Relaxed structures: Si/Ge0.96875Sn0.03125 on Si0.95Ge0.05(110)

Each layer is strained to the substrate's lattice, and an alloy is one quasirandom cell.

Bulk Si, strained in its (110) plane (Si), relaxed in r2SCAN+rVV10:
{"group": "Imma", "cell": {"a": 3.836, "b": 3.849, "c": 5.443}, "sites": [["Si", "4e", 0, 0.25, 0.1248]]}

Bulk Ge0.96875Sn0.03125, strained in its (110) plane (Ge0.96875Sn0.03125), relaxed in r2SCAN+rVV10:
{"group": "Pmm2", "cell": {"a": 7.698, "b": 8.225, "c": 10.886}, "sites": [["Ge", "1a", 0, 0, 0.3766], ["Ge", "1a", 0, 0, 0.8771], ["Ge", "1b", 0, 0.5, 0.3777], ["Ge", "1b", 0, 0.5, 0.8783], ["Ge", "1c", 0.5, 0, 0.8776], ["Ge", "1d", 0.5, 0.5, 0.3771], ["Ge", "1d", 0.5, 0.5, 0.8773], ["Ge", "2e", 0.2397, 0, 0.2403], ["Ge", "2e", 0.2502, 0, 0.7474], ["Ge", "2f", 0.2476, 0.5, 0.7497], ["Ge", "2f", 0.2494, 0.5, 0.2475], ["Ge", "2g", 0, 0.2498, 0.4972], ["Ge", "2g", 0, 0.2515, 0.9954], ["Ge", "2h", 0.5, 0.2501, 0.9974], ["Ge", "2h", 0.5, 0.2618, 0.5044], ["Ge", "4i", 0.2476, 0.252, 0.6296], ["Ge", "4i", 0.2482, 0.2517, 0.1254], ["Sn", "1c", 0.5, 0, 0.3795]]}

A superlattice of the two layers (62 Ge, 64 Si and 2 Sn atoms), relaxed in r2SCAN:
128
Lattice="7.6976 0 0 0 10.886 0 0 0 31.794" pbc="T T T"
Si 0 0.026 1.003
Si 1.905 4.067 0.996
Si 5.792 4.067 0.996
Si 0 5.435 0.973
Si 1.908 9.567 0.989
Si 5.789 9.567 0.989
Si 3.849 10.881 0.97
Si 3.849 5.347 1.101
Si 0 1.361 2.923
Si 3.849 1.364 2.883
Si 1.915 2.705 2.903
Si 5.782 2.705 2.903
Si 0 6.808 2.881
Si 3.849 6.807 2.922
Si 1.923 8.16 2.877
Si 5.774 8.16 2.877
Si 1.927 4.087 4.807
Si 5.771 4.087 4.807
Si 0 5.441 4.801
Si 3.849 5.447 4.833
Si 1.928 9.517 4.803
Si 5.77 9.517 4.803
Si 0 10.865 4.817
Si 3.849 10.879 4.798
Si 0 1.357 6.724
Si 3.849 1.358 6.718
Si 1.924 2.717 6.721
Si 5.774 2.717 6.721
Si 0 6.802 6.721
Si 3.849 6.802 6.744
Si 1.926 8.158 6.725
Si 5.772 8.158 6.725
Si 1.923 4.078 8.641
Si 5.774 4.078 8.641
Si 0 5.438 8.639
Si 3.849 5.434 8.65
Si 1.924 9.525 8.64
Si 5.774 9.525 8.64
Si 0 10.882 8.642
Si 3.849 10.882 8.638
Si 0 1.358 10.558
Si 3.849 1.359 10.558
Si 1.923 2.715 10.558
Si 5.774 2.715 10.558
Si 0 6.802 10.558
Si 3.849 6.802 10.558
Si 1.924 8.16 10.558
Si 5.773 8.16 10.558
Si 1.924 4.082 12.472
Si 5.774 4.082 12.472
Si 0 5.434 12.474
Si 3.849 5.43 12.464
Si 1.924 9.529 12.473
Si 5.773 9.529 12.473
Si 0 10.878 12.47
Si 3.849 10.879 12.475
Si 0 1.37 14.37
Si 3.849 1.37 14.38
Si 1.924 2.705 14.375
Si 5.773 2.705 14.375
Si 0 6.815 14.376
Si 3.849 6.815 14.352
Si 1.926 8.147 14.372
Si 5.772 8.147 14.372
Ge 0 0.016 16.334
Ge 1.927 4.05 16.348
Ge 5.771 4.05 16.348
Ge 3.849 5.485 16.321
Ge 3.849 0.032 16.361
Ge 0 5.48 16.357
Ge 1.928 9.479 16.354
Ge 5.769 9.479 16.354
Ge 0 1.324 18.371
Ge 3.849 1.334 18.418
Ge 1.914 2.739 18.394
Ge 5.784 2.739 18.394
Ge 0 6.773 18.42
Ge 3.849 6.778 18.368
Ge 1.922 8.195 18.421
Ge 5.776 8.195 18.421
Ge 3.849 5.389 20.336
Ge 0 0.073 20.443
Ge 1.903 4.026 20.45
Ge 5.795 4.026 20.45
Ge 3.849 0.035 20.476
Ge 0 5.475 20.476
Ge 1.907 9.531 20.458
Ge 5.791 9.531 20.458
Ge 0 1.343 22.526
Ge 3.849 1.335 22.535
Ge 1.927 2.754 22.531
Ge 5.77 2.754 22.531
Ge 0 6.789 22.531
Sn 3.849 6.752 22.5
Ge 1.847 8.275 22.527
Ge 5.851 8.275 22.527
Ge 3.849 0.032 24.594
Ge 0 0.053 24.599
Ge 1.907 4.037 24.606
Ge 5.791 4.037 24.606
Ge 0 5.479 24.589
Ge 1.911 9.522 24.603
Ge 5.786 9.522 24.603
Ge 3.849 5.406 24.674
Ge 0 1.326 26.65
Ge 0 6.776 26.649
Ge 3.849 6.784 26.646
Ge 1.919 8.197 26.65
Ge 5.778 8.197 26.65
Ge 3.849 1.339 26.65
Ge 1.906 2.732 26.651
Ge 5.792 2.732 26.651
Ge 3.849 5.408 28.62
Ge 3.849 0.035 28.708
Ge 0 0.057 28.702
Ge 1.907 4.034 28.697
Ge 5.791 4.034 28.697
Ge 0 5.483 28.712
Ge 1.91 9.52 28.697
Ge 5.787 9.52 28.697
Ge 0 1.331 30.786
Ge 3.849 1.325 30.776
Ge 1.927 2.764 30.781
Ge 5.771 2.764 30.781
Ge 0 6.777 30.781
Sn 3.849 6.75 30.797
Ge 1.843 8.287 30.783
Ge 5.854 8.287 30.783
